Relaxed structures from a DFT study of these cases:
- the reaction Al* + F* + H2(g) → AlH* + HF(g) at a top Al atom (originally bonded to 3 F and 3 O) on fluorinated α-Al2O3(0001), with 10.2 F per nm²
- the reaction AlH* + 2 F* → Al vacancy + AlHF2(g) at a top Al atom (originally bonded to 3 F and 3 O) on fluorinated α-Al2O3(0001), with 10.2 F per nm²
- the reaction Al* + 3 F* → Al vacancy + AlF3(g) at a top Al atom (originally bonded to 3 F and 3 O) on fluorinated α-Al2O3(0001), with 10.2 F per nm²
- the reaction Al* + 3 F* + H2(g) → Al vacancy + AlHF2(g) + HF(g) at a top Al atom (originally bonded to 3 F and 3 O) on fluorinated α-Al2O3(0001), with 10.2 F per nm²
- gaseous AlHF2
- the reaction Al* + F* + SiH4(g) → AlH* + SiH3F(g) at a top Al atom (originally bonded to 3 F and 3 O) on fluorinated α-Al2O3(0001), with 10.2 F per nm²
- the reaction Al* + 3 F* + SiH4(g) → Al vacancy + AlHF2(g) + SiH3F(g) at a top Al atom (originally bonded to 3 F and 3 O) on fluorinated α-Al2O3(0001), with 10.2 F per nm²
- a top Al atom (originally bonded to 3 F and 3 O) carrying 1 H (the surface has 1 F fewer) on fluorinated α-Al2O3(0001), with 10.2 F per nm²

They can include metastable forms and reference structures, such as a clean host or a free molecule. Learned potentials proposed many of the starting structures, and made any amorphous part.

A slab (Al56F27HO70), relaxed in r2SCAN+rVV10 with the first 42 atoms held:
154
Lattice="12.5758 0 0 -6.2879 10.891 0 0 0 30" pbc="T T F"
F 8.126 1.446 6.001
F 3.639 3.002 6.001
F -0.848 4.56 6
F 7.23 6.113 6.001
F 2.74 7.672 6
F -1.755 9.225 6
F 6.331 10.783 6
Al 0.031 0.167 7.603
Al 8.114 1.724 7.604
Al 3.624 3.28 7.603
Al -0.867 4.836 7.604
Al 7.217 6.391 7.604
Al 2.726 7.947 7.604
Al -1.766 9.503 7.603
F 8.436 0.029 8.319
F 3.944 1.584 8.319
F -0.547 3.14 8.318
F 7.538 4.697 8.318
F 3.046 6.253 8.318
F -1.445 7.808 8.318
F 6.639 9.364 8.318
O 11.106 0.622 8.385
O 1.325 1.072 8.357
O 6.614 2.178 8.385
O 9.409 2.628 8.357
O 2.123 3.734 8.385
O 4.918 4.184 8.357
O -2.368 5.29 8.385
O 0.427 5.74 8.357
O 5.716 6.846 8.385
O -4.065 7.295 8.357
O 1.225 8.402 8.385
O 4.02 8.852 8.357
O -3.267 9.957 8.384
O -0.472 10.407 8.357
Al 5.508 1.033 9.221
Al 1.017 2.589 9.221
Al 9.102 4.145 9.221
Al 4.61 5.701 9.221
Al 0.118 7.257 9.221
Al -4.372 8.813 9.221
Al 3.712 10.369 9.221
Al 2.663 0.47 9.542
Al 10.747 2.025 9.542
Al 6.255 3.581 9.543
Al 1.764 5.137 9.543
Al -2.727 6.693 9.543
Al 5.357 8.249 9.542
Al 0.866 9.805 9.542
O 4.288 0.11 10.467
O 6.813 0.526 10.487
O 9.61 0.9 10.467
O -0.202 1.666 10.468
O 2.321 2.082 10.488
O 5.118 2.456 10.467
O 7.882 3.222 10.468
O 10.406 3.637 10.488
O 0.627 4.012 10.467
O 3.39 4.778 10.468
O 5.915 5.194 10.488
O 8.712 5.567 10.468
O -1.101 6.333 10.468
O 1.423 6.749 10.488
O 4.22 7.123 10.467
O 6.984 7.889 10.468
O -3.068 8.305 10.487
O -0.271 8.678 10.466
O 2.492 9.445 10.468
O 5.017 9.861 10.488
O -4.763 10.235 10.466
Al 0.015 0.01 11.295
Al 8.098 1.566 11.296
Al 3.608 3.122 11.296
Al -0.884 4.677 11.295
Al 7.201 6.233 11.296
Al 2.709 7.79 11.294
Al -1.781 9.346 11.294
Al 5.375 1.031 11.822
Al 0.885 2.586 11.821
Al 8.967 4.141 11.822
Al 4.478 5.698 11.82
Al -0.014 7.254 11.82
Al -4.505 8.809 11.82
Al 3.579 10.366 11.82
O 11.153 0.515 12.628
O 3.863 1.697 12.648
O 6.662 2.071 12.626
O 9.186 2.486 12.65
O 2.17 3.627 12.63
O 4.694 4.044 12.648
O -2.322 5.182 12.629
O 0.203 5.597 12.65
O 5.763 6.738 12.629
O 8.288 7.152 12.65
O 1.271 8.295 12.628
O 3.797 8.709 12.649
O -3.22 9.85 12.627
O -0.695 10.264 12.646
O 8.356 0.139 12.65
O 1.103 0.929 12.65
O -0.626 3.251 12.652
O 7.456 4.806 12.654
O 2.966 6.363 12.651
O -1.525 7.919 12.651
O 6.56 9.475 12.651
Al 2.733 0.572 13.581
Al 10.81 2.126 13.578
Al 6.316 3.678 13.585
Al 1.83 5.237 13.579
Al -2.661 6.795 13.578
Al 5.423 8.35 13.579
Al 0.929 9.908 13.58
Al 12.459 0.007 13.889
Al 7.961 1.56 13.891
Al 3.48 3.117 13.891
Al -1.015 4.674 13.89
Al 7.069 6.228 13.891
Al 2.576 7.787 13.888
Al -1.914 9.346 13.888
O 6.854 0.42 14.731
O 2.367 1.978 14.734
O 10.453 3.533 14.733
O 5.96 5.091 14.737
O 1.468 6.645 14.733
O -3.021 8.202 14.732
O 5.062 9.756 14.734
F 9.532 1.012 14.804
O -0.426 1.521 14.761
F 5.044 2.577 14.795
O 7.66 3.077 14.763
F 0.548 4.124 14.81
O 3.168 4.635 14.762
F 8.634 5.679 14.811
O -1.323 6.189 14.762
F 4.142 7.239 14.803
O 6.763 7.745 14.762
F -0.349 8.793 14.802
O 2.27 9.3 14.761
F -4.841 10.349 14.805
O -2.218 10.86 14.758
Al 0.866 2.428 15.514
Al 8.953 3.982 15.515
Al 4.458 5.546 15.513
Al -0.032 7.1 15.513
Al -4.521 8.656 15.513
Al 3.562 10.208 15.515
Al 5.362 0.858 15.572
H 5.347 1.1 17.107
F 0.859 2.673 17.124
F 8.934 4.22 17.126
F 4.44 5.819 17.118
F -0.051 7.377 17.117
F -4.528 8.922 17.119
F 3.537 10.482 17.12

A slab (Al56F27HO70), relaxed in r2SCAN+rVV10 with the first 42 atoms held:
154
Lattice="12.5758 0 0 -6.2879 10.891 0 0 0 30" pbc="T T F"
F 8.126 1.446 6.001
F 3.639 3.002 6.001
F -0.848 4.56 6
F 7.23 6.113 6.001
F 2.74 7.672 6
F -1.755 9.225 6
F 6.331 10.783 6
Al 0.031 0.167 7.603
Al 8.114 1.724 7.604
Al 3.624 3.28 7.603
Al -0.867 4.836 7.604
Al 7.217 6.391 7.604
Al 2.726 7.947 7.604
Al -1.766 9.503 7.603
F 8.436 0.029 8.319
F 3.944 1.584 8.319
F -0.547 3.14 8.318
F 7.538 4.697 8.318
F 3.046 6.253 8.318
F -1.445 7.808 8.318
F 6.639 9.364 8.318
O 11.106 0.622 8.385
O 1.325 1.072 8.357
O 6.614 2.178 8.385
O 9.409 2.628 8.357
O 2.123 3.734 8.385
O 4.918 4.184 8.357
O -2.368 5.29 8.385
O 0.427 5.74 8.357
O 5.716 6.846 8.385
O -4.065 7.295 8.357
O 1.225 8.402 8.385
O 4.02 8.852 8.357
O -3.267 9.957 8.384
O -0.472 10.407 8.357
Al 5.508 1.033 9.221
Al 1.017 2.589 9.221
Al 9.102 4.145 9.221
Al 4.61 5.701 9.221
Al 0.118 7.257 9.221
Al -4.372 8.813 9.221
Al 3.712 10.369 9.221
Al 2.671 0.473 9.545
Al 10.747 2.029 9.532
Al 1.767 5.136 9.546
Al -2.729 6.695 9.541
Al 5.364 8.248 9.533
Al 0.864 9.808 9.543
Al 6.25 3.581 9.551
O 4.299 0.114 10.477
O 6.813 0.521 10.49
O 9.608 0.903 10.463
O -0.203 1.675 10.46
O 2.325 2.091 10.492
O 5.119 2.453 10.49
O 7.874 3.227 10.459
O 10.413 3.64 10.484
O 0.625 4.015 10.481
O 3.383 4.778 10.469
O 5.915 5.198 10.478
O 8.715 5.569 10.473
O -1.1 6.333 10.478
O 1.42 6.749 10.498
O 4.224 7.124 10.461
O 6.993 7.89 10.451
O -3.055 8.305 10.479
O -0.265 8.683 10.481
O 2.494 9.438 10.466
O 5.016 9.856 10.467
O -4.75 10.243 10.461
Al 0.02 0.005 11.276
Al 8.08 1.569 11.288
Al 3.608 3.124 11.328
Al -0.894 4.682 11.302
Al 7.192 6.242 11.303
Al 2.722 7.78 11.293
Al -1.784 9.35 11.297
Al 0.9 2.597 11.809
Al 8.934 4.181 11.816
Al 4.495 5.69 11.813
Al -0.006 7.248 11.829
Al -4.475 8.808 11.815
Al 3.588 10.346 11.788
Al 5.36 1.048 11.876
O 8.384 0.143 12.638
O 11.189 0.475 12.569
O 1.084 0.976 12.647
O 9.182 2.531 12.597
O 4.688 4.054 12.63
O 2.984 6.375 12.644
O 5.776 6.738 12.609
O 8.311 7.157 12.627
O 1.29 8.298 12.644
O 3.803 8.709 12.649
O 6.567 9.464 12.579
O -3.169 9.846 12.604
O 3.835 1.669 12.708
O 6.688 2.051 12.671
O -0.635 3.233 12.69
O 2.165 3.617 12.665
O 7.432 4.803 12.653
O -2.311 5.15 12.661
O 0.212 5.578 12.67
O -1.499 7.908 12.669
O -0.667 10.286 12.712
Al 10.746 2.039 13.371
Al 5.469 8.333 13.54
Al 0.969 9.903 13.536
Al 1.87 5.249 13.559
Al -2.673 6.797 13.627
Al 2.641 0.522 13.662
Al 6.289 3.67 13.673
Al 8.045 1.629 13.906
Al 3.547 3.105 13.939
Al -1.024 4.663 13.913
Al 7.108 6.238 13.898
Al 2.615 7.795 13.903
Al -1.882 9.334 13.882
Al 6.29 10.825 13.878
F 7.014 0.401 14.712
O 9.636 1.134 14.716
F 5.086 2.746 14.747
F 8.705 5.693 14.691
O 1.484 6.66 14.725
O 6.796 7.775 14.715
O -2.984 8.232 14.746
O 5.097 9.734 14.681
O -4.784 10.438 14.742
F -2.227 10.831 14.735
O -0.488 1.505 14.752
O 2.401 2.02 14.843
O 7.702 3.119 14.799
O 3.167 4.658 14.761
O 5.984 5.148 14.756
O -1.294 6.182 14.784
F 4.152 7.245 14.818
F -0.312 8.839 14.825
O 2.306 9.329 14.8
O 10.513 3.506 14.926
F 0.546 4.097 14.898
Al 3.625 10.35 15.315
Al 0.863 2.421 15.437
Al -4.53 8.814 15.443
Al 4.473 5.548 15.516
Al -0.014 7.127 15.499
Al 8.885 3.993 15.754
Al 10.765 1.931 16.024
H 10.526 0.264 16.728
F -0.175 2.49 16.878
F 9.493 2.629 16.962
F 8.572 4.975 17.037
F 4.367 5.78 17.131
F 0.032 7.337 17.119
F -4.573 8.896 17.088

A slab (Al56F27HO70), relaxed in r2SCAN+rVV10 with the first 42 atoms held:
154
Lattice="12.5758 0 0 -6.2879 10.891 0 0 0 30" pbc="T T F"
F 8.126 1.446 6.001
F 3.639 3.002 6.001
F -0.848 4.56 6
F 7.23 6.113 6.001
F 2.74 7.672 6
F -1.755 9.225 6
F 6.331 10.783 6
Al 0.031 0.167 7.603
Al 8.114 1.724 7.604
Al 3.624 3.28 7.603
Al -0.867 4.836 7.604
Al 7.217 6.391 7.604
Al 2.726 7.947 7.604
Al -1.766 9.503 7.603
F 8.436 0.029 8.319
F 3.944 1.584 8.319
F -0.547 3.14 8.318
F 7.538 4.697 8.318
F 3.046 6.253 8.318
F -1.445 7.808 8.318
F 6.639 9.364 8.318
O 11.106 0.622 8.385
O 1.325 1.072 8.357
O 6.614 2.178 8.385
O 9.409 2.628 8.357
O 2.123 3.734 8.385
O 4.918 4.184 8.357
O -2.368 5.29 8.385
O 0.427 5.74 8.357
O 5.716 6.846 8.385
O -4.065 7.295 8.357
O 1.225 8.402 8.385
O 4.02 8.852 8.357
O -3.267 9.957 8.384
O -0.472 10.407 8.357
Al 5.508 1.033 9.221
Al 1.017 2.589 9.221
Al 9.102 4.145 9.221
Al 4.61 5.701 9.221
Al 0.118 7.257 9.221
Al -4.372 8.813 9.221
Al 3.712 10.369 9.221
Al 2.671 0.477 9.54
Al 10.749 2.031 9.538
Al 6.248 3.582 9.546
Al -2.726 6.693 9.538
Al 5.357 8.246 9.539
Al 0.868 9.806 9.539
Al 1.765 5.133 9.551
O 4.301 0.105 10.468
O 6.818 0.518 10.49
O 9.614 0.904 10.472
O -0.206 1.671 10.465
O 2.324 2.083 10.491
O 5.124 2.451 10.476
O 7.877 3.229 10.458
O 10.41 3.645 10.489
O 0.624 4.01 10.483
O 3.384 4.777 10.466
O 5.917 5.196 10.474
O 8.714 5.572 10.472
O -1.109 6.334 10.47
O 1.419 6.751 10.486
O 4.219 7.124 10.465
O 6.988 7.892 10.46
O -3.063 8.305 10.483
O -0.266 8.683 10.471
O 2.496 9.442 10.465
O 5.019 9.865 10.487
O -4.751 10.241 10.464
Al 0.03 0.018 11.276
Al 8.084 1.575 11.289
Al 3.608 3.122 11.332
Al -0.889 4.684 11.314
Al 7.186 6.231 11.291
Al 2.711 7.776 11.297
Al -1.777 9.346 11.282
Al 5.385 1.045 11.847
Al 0.899 2.606 11.839
Al 8.942 4.177 11.81
Al 4.459 5.687 11.826
Al -0.002 7.238 11.817
Al -4.486 8.8 11.808
Al 3.591 10.354 11.797
O 11.182 0.51 12.627
O 9.177 2.523 12.6
O 4.7 4.056 12.622
O 0.192 5.596 12.634
O 5.764 6.741 12.606
O 8.305 7.15 12.633
O -1.507 7.914 12.649
O 1.283 8.294 12.624
O 3.798 8.706 12.642
O 6.577 9.474 12.616
O -3.19 9.848 12.608
O 8.39 0.137 12.653
O 1.079 0.956 12.656
O 3.871 1.67 12.65
O 6.698 2.041 12.653
O -0.637 3.217 12.69
O 2.19 3.601 12.66
O 7.443 4.808 12.66
O -2.324 5.141 12.687
O 2.952 6.354 12.663
O -0.672 10.279 12.696
Al 10.725 2.097 13.435
Al 2.704 0.549 13.537
Al 5.44 8.33 13.542
Al 0.96 9.884 13.529
Al 6.274 3.662 13.647
Al -2.651 6.795 13.59
Al 1.808 5.189 13.665
Al 8.046 1.602 13.903
Al -0.947 4.653 13.94
Al 7.075 6.251 13.872
Al 2.594 7.761 13.892
Al -1.872 9.321 13.873
Al 6.221 10.844 13.873
Al 3.533 3.103 13.958
F 7.004 0.389 14.706
F 5.103 2.731 14.719
O 1.47 6.681 14.748
O 6.792 7.785 14.714
O -3.008 8.233 14.719
O 5.072 9.719 14.676
F -2.236 10.801 14.715
O 9.64 1.136 14.788
O 2.496 1.918 14.772
O 7.696 3.108 14.758
F 0.579 4.263 14.756
O 3.199 4.653 14.777
O 6 5.145 14.756
F 8.663 5.725 14.787
O -1.33 6.189 14.779
F 4.156 7.244 14.803
F -0.329 8.828 14.808
O 2.273 9.302 14.776
O 10.499 3.455 14.864
O -4.822 10.516 14.873
O -0.38 1.42 15.016
Al 3.579 10.296 15.31
Al 8.912 4.085 15.498
Al 4.487 5.545 15.529
Al -0.033 7.103 15.521
Al -4.529 8.782 15.453
Al 1.285 1.247 15.771
Al 10.826 1.847 16.128
F 10.378 0.098 16.824
F 8.864 4.359 17.103
F 4.456 5.838 17.134
F -0.046 7.386 17.127
F -4.531 8.897 17.09
F 1.078 1.413 17.38
H 10.802 2.615 17.47

A slab (Al56F27HO70), relaxed in r2SCAN+rVV10 with the first 42 atoms held:
154
Lattice="12.5758 0 0 -6.2879 10.891 0 0 0 30" pbc="T T F"
F 8.126 1.446 6.001
F 3.639 3.002 6.001
F -0.848 4.56 6
F 7.23 6.113 6.001
F 2.74 7.672 6
F -1.755 9.225 6
F 6.331 10.783 6
Al 0.031 0.167 7.603
Al 8.114 1.724 7.604
Al 3.624 3.28 7.603
Al -0.867 4.836 7.604
Al 7.217 6.391 7.604
Al 2.726 7.947 7.604
Al -1.766 9.503 7.603
F 8.436 0.029 8.319
F 3.944 1.584 8.319
F -0.547 3.14 8.318
F 7.538 4.697 8.318
F 3.046 6.253 8.318
F -1.445 7.808 8.318
F 6.639 9.364 8.318
O 11.106 0.622 8.385
O 1.325 1.072 8.357
O 6.614 2.178 8.385
O 9.409 2.628 8.357
O 2.123 3.734 8.385
O 4.918 4.184 8.357
O -2.368 5.29 8.385
O 0.427 5.74 8.357
O 5.716 6.846 8.385
O -4.065 7.295 8.357
O 1.225 8.402 8.385
O 4.02 8.852 8.357
O -3.267 9.957 8.384
O -0.472 10.407 8.357
Al 5.508 1.033 9.221
Al 1.017 2.589 9.221
Al 9.102 4.145 9.221
Al 4.61 5.701 9.221
Al 0.118 7.257 9.221
Al -4.372 8.813 9.221
Al 3.712 10.369 9.221
Al 2.668 0.476 9.542
Al 10.751 2.03 9.537
Al 6.247 3.582 9.546
Al 1.768 5.134 9.547
Al -2.728 6.692 9.54
Al 5.358 8.246 9.541
Al 0.869 9.807 9.537
O 4.298 0.104 10.469
O 6.817 0.517 10.483
O 9.613 0.904 10.468
O -0.206 1.671 10.461
O 2.322 2.083 10.489
O 5.119 2.451 10.473
O 7.876 3.233 10.457
O 10.41 3.65 10.486
O 0.627 4.012 10.475
O 3.385 4.782 10.464
O 5.918 5.195 10.479
O 8.712 5.573 10.479
O -1.109 6.335 10.469
O 1.421 6.755 10.487
O 4.222 7.125 10.469
O 6.991 7.885 10.472
O -3.065 8.301 10.489
O -0.265 8.684 10.471
O 2.498 9.44 10.466
O 5.02 9.862 10.485
O -4.753 10.236 10.466
Al 0.027 0.017 11.28
Al 8.082 1.576 11.278
Al 3.604 3.124 11.331
Al -0.881 4.681 11.301
Al 7.184 6.226 11.306
Al 2.715 7.778 11.303
Al -1.779 9.348 11.283
Al 5.373 1.043 11.844
Al 0.899 2.603 11.836
Al 8.948 4.176 11.811
Al 4.46 5.692 11.827
Al 0.005 7.247 11.81
Al -4.491 8.796 11.818
Al 3.591 10.354 11.797
O 8.382 0.137 12.639
O 11.182 0.501 12.617
O 1.073 0.95 12.645
O 6.69 2.039 12.631
O 9.184 2.527 12.597
O 4.693 4.057 12.616
O 0.195 5.606 12.626
O 5.768 6.735 12.62
O -1.497 7.924 12.644
O 1.286 8.301 12.63
O 3.801 8.708 12.649
O 6.572 9.464 12.628
O -3.194 9.844 12.613
O 3.858 1.668 12.65
O -0.633 3.225 12.669
O 2.186 3.609 12.65
O 7.453 4.807 12.684
O -2.331 5.154 12.693
O 2.955 6.363 12.667
O 8.313 7.135 12.668
O -0.677 10.282 12.697
Al 2.683 0.547 13.547
Al 10.75 2.083 13.451
Al 0.96 9.888 13.531
Al 6.244 3.653 13.629
Al -2.624 6.811 13.572
Al 5.438 8.329 13.565
Al 1.813 5.203 13.658
Al 8.04 1.587 13.872
Al -0.929 4.669 13.913
Al 7.074 6.233 13.901
Al 2.603 7.787 13.903
Al -1.875 9.332 13.875
Al 6.21 10.843 13.882
Al 3.505 3.095 13.959
F 6.99 0.393 14.693
F 5.075 2.723 14.71
O 7.632 3.081 14.729
F 0.587 4.282 14.743
O 6.792 7.772 14.732
O -3.005 8.225 14.717
O 5.059 9.725 14.703
F -2.248 10.805 14.72
O 9.63 1.181 14.756
O 2.453 1.923 14.76
O 10.544 3.483 14.815
O 3.187 4.652 14.773
O 5.979 5.13 14.76
O -1.327 6.197 14.771
O 1.477 6.698 14.751
F 4.156 7.242 14.817
F -0.329 8.835 14.813
O 2.289 9.338 14.782
O -4.834 10.507 14.87
O -0.414 1.417 14.989
F 8.625 5.612 15.014
Al 3.582 10.372 15.327
Al 8.929 3.922 15.427
Al 4.471 5.536 15.53
Al -0.031 7.112 15.516
Al -4.527 8.785 15.455
Al 1.241 1.259 15.782
Al 10.81 2.009 16.203
F 10.302 0.256 16.848
F 9.26 3.047 16.871
F 4.464 5.791 17.145
F -0.07 7.365 17.128
F -4.51 8.792 17.095
H -0.848 2.582 17.328
F 1.358 1.181 17.403
